Relaxed crystal structures

Ti2AlGeSi2 (Amm2), relaxed in r2SCAN:
{"group": "Amm2", "cell": {"a": 3.615, "b": 3.625, "c": 13.673}, "sites": [["Ti", "2a", 0, 0, 0.101], ["Si", "2a", 0, 0, 0.4451], ["Al", "2a", 0, 0, 0.7564], ["Ti", "2b", 0.5, 0, 0.9091], ["Si", "2b", 0.5, 0, 0.5633], ["Ge", "2b", 0.5, 0, 0.2525]]}

Ti3AlSi5 (Cmcm), relaxed in r2SCAN:
{"group": "Cmcm", "cell": {"a": 3.57, "b": 13.496, "c": 10.76}, "sites": [["Ti", "4c", 0, 0.098, 0.25], ["Ti", "8f", 0, 0.0999, 0.5802], ["Si", "4c", 0, 0.4358, 0.25], ["Si", "8f", 0, 0.4427, 0.5858], ["Al", "4c", 0, 0.7513, 0.25], ["Si", "8f", 0, 0.7509, 0.5808]]}

Ti3AlGeSi4 (Cmc21), relaxed in r2SCAN:
{"group": "Cmc2_1", "cell": {"a": 3.59, "b": 13.619, "c": 10.825}, "sites": [["Ti", "4a", 0, 0.0979, 0.25], ["Ti", "4a", 0, 0.0982, 0.5791], ["Ti", "4a", 0, 0.0998, 0.918], ["Si", "4a", 0, 0.4371, 0.2494], ["Si", "4a", 0, 0.444, 0.5848], ["Si", "4a", 0, 0.4438, 0.9131], ["Al", "4a", 0, 0.7517, 0.2511], ["Ge", "4a", 0, 0.7504, 0.581], ["Si", "4a", 0, 0.7515, 0.9145]]}

Ti3AlGeSi4 (Cmcm), relaxed in r2SCAN:
{"group": "Cmcm", "cell": {"a": 3.594, "b": 40.839, "c": 3.597}, "sites": [["Ti", "4c", 0, 0.0322, 0.25], ["Ti", "4c", 0, 0.7016, 0.25], ["Ti", "4c", 0, 0.3646, 0.25], ["Al", "4c", 0, 0.5842, 0.25], ["Ge", "4c", 0, 0.9167, 0.25], ["Si", "4c", 0, 0.1471, 0.25], ["Si", "4c", 0, 0.2502, 0.25], ["Si", "4c", 0, 0.8138, 0.25], ["Si", "4c", 0, 0.4802, 0.25]]}

Ti3AlGeSi4 (I41/amd), relaxed in r2SCAN:
{"group": "I4_1/amd", "origin": 1, "cell": {"a": 3.594, "c": 81.869}, "sites": [["Si", "4a", 0, 0, 0], ["Si", "4b", 0, 0, 0.5], ["Ti", "8e", 0, 0, 0.7742], ["Si", "8e", 0, 0, 0.282], ["Si", "8e", 0, 0, 0.0515], ["Ti", "8e", 0, 0, 0.5574], ["Al", "8e", 0, 0, 0.3331], ["Ge", "8e", 0, 0, 0.8332], ["Ti", "8e", 0, 0, 0.1088], ["Si", "8e", 0, 0, 0.6152]]}
